Relaxed surfaces of La2Ir2Si (C2/c)

Miller indices refer to the conventional cell with roughly a = 9.9 Å, b = 5.8 Å, c = 7.8 Å, beta = 103.2°. A slab's termination, or an adsorbate's site, needn't be the most stable one. Unless it was free, the lattice is the bulk crystal's, which may come from another functional.

A (11-1) slab (8 Ir, 8 La and 4 Si atoms), relaxed in RPBE:
20
Lattice="5.7934 0 0 1.2832 8.6879 0 0 0 23.3425" pbc="T T F"
La 2.69 5.614 7.839
Si 1.409 0.112 8.158
La 4.309 1.356 8.313
Ir 1.657 2.461 8.532
Ir 4.288 7.399 9.416
Ir 1.257 7.352 9.505
La 5.701 4.518 9.979
Ir 3.022 3.638 10.494
Si 2.847 6.074 10.941
La 1.489 1.06 11.156
La 5.588 7.628 12.186
Si 4.23 2.614 12.401
Ir 4.055 5.05 12.849
La 1.375 4.17 13.364
Ir 5.82 1.336 13.838
Ir 2.789 1.289 13.927
Ir 5.419 6.227 14.811
La 2.768 7.332 15.03
Si 5.668 8.576 15.185
La 4.387 3.074 15.504

A (11-1) slab with C added as an adsorbate (1 C, 16 Ir, 16 La and 8 Si atoms), relaxed in RPBE with the first 20 atoms held:
41
Lattice="-4.5103 8.6879 0 -7.0766 -8.6879 0 0 0 23.3425" pbc="T T F"
La -4.387 -3.074 6.589
La -3.104 5.614 6.589
Si -10.178 0.112 6.908
Si -4.385 0.112 6.908
La -7.278 1.356 7.063
La -1.485 1.356 7.063
Ir -5.419 -6.227 7.282
Ir -4.136 2.461 7.282
Ir -8.582 -1.289 8.166
Ir -2.789 -1.289 8.166
Ir -5.82 -1.336 8.255
Ir -4.536 7.352 8.255
La -7.169 -4.17 8.729
La -5.886 4.518 8.729
Ir -8.565 3.638 9.244
Ir -2.772 3.638 9.244
Si -10.023 -2.614 9.691
Si -4.23 -2.614 9.691
La -10.098 1.06 9.906
La -4.304 1.06 9.906
La -7.272 -1.068 10.956
La -1.509 -1.078 10.954
Si -7.389 2.568 11.147
Si -1.594 2.633 11.17
Ir -8.851 -3.636 11.612
Ir -7.52 4.982 11.554
La -4.501 4.241 12.076
La -5.726 -4.481 12.355
Ir -7.099 -7.309 12.625
Ir -5.834 1.299 12.562
Ir -3.07 1.272 12.63
Ir -8.892 1.28 12.654
C -3.417 -3.499 13.521
Ir -7.585 -2.459 13.588
Ir -6.164 6.227 13.629
La -10.202 -1.345 13.842
Si -7.329 -0.098 13.942
Si -1.474 -0.124 13.916
La -4.51 -1.272 14.019
La -1.595 3.01 14.288
La -7.241 3.007 14.389

A (11-1) slab with C added as an adsorbate (1 C, 16 Ir, 16 La and 8 Si atoms), relaxed in RPBE with the first 20 atoms held:
41
Lattice="-4.5103 8.6879 0 -7.0766 -8.6879 0 0 0 23.3425" pbc="T T F"
La -4.387 -3.074 6.589
La -3.104 5.614 6.589
Si -10.178 0.112 6.908
Si -4.385 0.112 6.908
La -7.278 1.356 7.063
La -1.485 1.356 7.063
Ir -5.419 -6.227 7.282
Ir -4.136 2.461 7.282
Ir -8.582 -1.289 8.166
Ir -2.789 -1.289 8.166
Ir -5.82 -1.336 8.255
Ir -4.536 7.352 8.255
La -7.169 -4.17 8.729
La -5.886 4.518 8.729
Ir -8.565 3.638 9.244
Ir -2.772 3.638 9.244
Si -10.023 -2.614 9.691
Si -4.23 -2.614 9.691
La -10.098 1.06 9.906
La -4.304 1.06 9.906
La -7.247 -1.024 10.962
La -1.489 -1.045 10.953
Si -7.35 2.623 11.202
Si -1.705 2.708 11.26
Ir -7.429 5.059 11.56
Ir -8.979 -3.513 11.692
La -5.756 -4.478 11.791
Ir -7.154 -7.331 12.54
Ir -5.859 1.211 12.546
La -4.506 4.023 12.463
Ir -3.109 1.25 12.646
Ir -8.878 1.373 12.695
Ir -7.369 -2.559 13.603
Ir -6.244 6.277 13.562
La -10.23 -1.279 13.813
La -4.431 -1.491 13.907
Si -7.359 -0.12 13.919
Si -1.508 -0.046 13.946
C -5.828 -3.758 14.249
La -7.908 -5.48 14.388
La -8.198 3.501 14.366

A (11-1) slab with O added as an adsorbate (16 Ir, 16 La, 1 O and 8 Si atoms), relaxed in RPBE with the first 20 atoms held:
41
Lattice="-4.5103 8.6879 0 -7.0766 -8.6879 0 0 0 23.3425" pbc="T T F"
La -4.387 -3.074 6.589
La -3.104 5.614 6.589
Si -10.178 0.112 6.908
Si -4.385 0.112 6.908
La -7.278 1.356 7.063
La -1.485 1.356 7.063
Ir -5.419 -6.227 7.282
Ir -4.136 2.461 7.282
Ir -8.582 -1.289 8.166
Ir -2.789 -1.289 8.166
Ir -5.82 -1.336 8.255
Ir -4.536 7.352 8.255
La -7.169 -4.17 8.729
La -5.886 4.518 8.729
Ir -8.565 3.638 9.244
Ir -2.772 3.638 9.244
Si -10.023 -2.614 9.691
Si -4.23 -2.614 9.691
La -10.098 1.06 9.906
La -4.304 1.06 9.906
La -1.491 -1.021 10.919
La -7.232 -1.012 10.967
Si -7.306 2.627 11.16
Si -1.597 2.625 11.165
Ir -7.399 5.079 11.489
Ir -8.79 -3.639 11.603
La -4.417 4.193 12.117
La -5.639 -4.512 12.249
Ir -7.084 -7.318 12.589
Ir -8.807 1.331 12.631
Ir -5.743 1.354 12.598
Ir -3.071 1.325 12.687
Ir -7.601 -2.313 13.539
Ir -6.092 6.272 13.519
La -10.149 -1.244 13.779
Si -1.5 -0.071 13.928
La -4.348 -1.694 14.017
Si -7.196 0.007 13.951
La -8.563 -5.619 14.25
La -7.351 3.357 14.343
O -4.635 -4.007 14.368

A (11-1) slab with O added as an adsorbate (16 Ir, 16 La, 1 O and 8 Si atoms), relaxed in RPBE with the first 20 atoms held:
41
Lattice="-4.5103 8.6879 0 -7.0766 -8.6879 0 0 0 23.3425" pbc="T T F"
La -4.387 -3.074 6.589
La -3.104 5.614 6.589
Si -10.178 0.112 6.908
Si -4.385 0.112 6.908
La -7.278 1.356 7.063
La -1.485 1.356 7.063
Ir -5.419 -6.227 7.282
Ir -4.136 2.461 7.282
Ir -8.582 -1.289 8.166
Ir -2.789 -1.289 8.166
Ir -5.82 -1.336 8.255
Ir -4.536 7.352 8.255
La -7.169 -4.17 8.729
La -5.886 4.518 8.729
Ir -8.565 3.638 9.244
Ir -2.772 3.638 9.244
Si -10.023 -2.614 9.691
Si -4.23 -2.614 9.691
La -10.098 1.06 9.906
La -4.304 1.06 9.906
La -1.486 -1.065 10.969
La -7.291 -1.007 10.954
Si -7.331 2.641 11.146
Si -1.625 2.67 11.216
Ir -8.88 -3.613 11.626
Ir -2.972 -3.616 11.597
La -5.666 -4.435 12.024
La -4.408 4.024 12.417
Ir -7.116 -7.344 12.536
Ir -3.021 1.232 12.631
Ir -8.842 1.283 12.557
Ir -5.822 1.317 12.551
Ir -7.612 -2.342 13.534
Ir -6.254 6.273 13.567
La -10.163 -1.278 13.807
La -4.39 -1.267 13.787
Si -1.47 -0.052 13.985
Si -7.269 -0.009 13.975
La -7.8 3.159 14.39
La -7.589 -5.537 14.501
O -5.418 -4.797 14.502

A (11-1) slab (16 Ir, 16 La and 8 Si atoms), relaxed in RPBE with the first 20 atoms held:
40
Lattice="-4.5103 8.6879 0 -7.0766 -8.6879 0 0 0 23.3425" pbc="T T F"
La -4.387 -3.074 6.589
La -3.104 5.614 6.589
Si -10.178 0.112 6.908
Si -4.385 0.112 6.908
La -7.278 1.356 7.063
La -1.485 1.356 7.063
Ir -5.419 -6.227 7.282
Ir -4.136 2.461 7.282
Ir -8.582 -1.289 8.166
Ir -2.789 -1.289 8.166
Ir -5.82 -1.336 8.255
Ir -4.536 7.352 8.255
La -7.169 -4.17 8.729
La -5.886 4.518 8.729
Ir -8.565 3.638 9.244
Ir -2.772 3.638 9.244
Si -10.023 -2.614 9.691
Si -4.23 -2.614 9.691
La -10.098 1.06 9.906
La -4.304 1.06 9.906
La -7.28 -1.056 10.936
La -1.486 -1.059 10.936
Si -7.354 2.62 11.152
Si -1.564 2.62 11.153
Ir -8.815 -3.631 11.6
Ir -3.023 -3.631 11.598
La -5.702 -4.517 12.112
La -4.422 4.173 12.119
Ir -7.051 -7.347 12.586
Ir -5.766 1.341 12.591
Ir -8.799 1.293 12.673
Ir -3.007 1.293 12.676
Ir -7.447 -2.455 13.565
Ir -6.166 6.231 13.567
La -10.102 -1.353 13.778
La -4.308 -1.359 13.775
Si -7.204 -0.106 13.934
Si -1.409 -0.107 13.932
La -8.484 -5.609 14.254
La -7.208 3.084 14.254
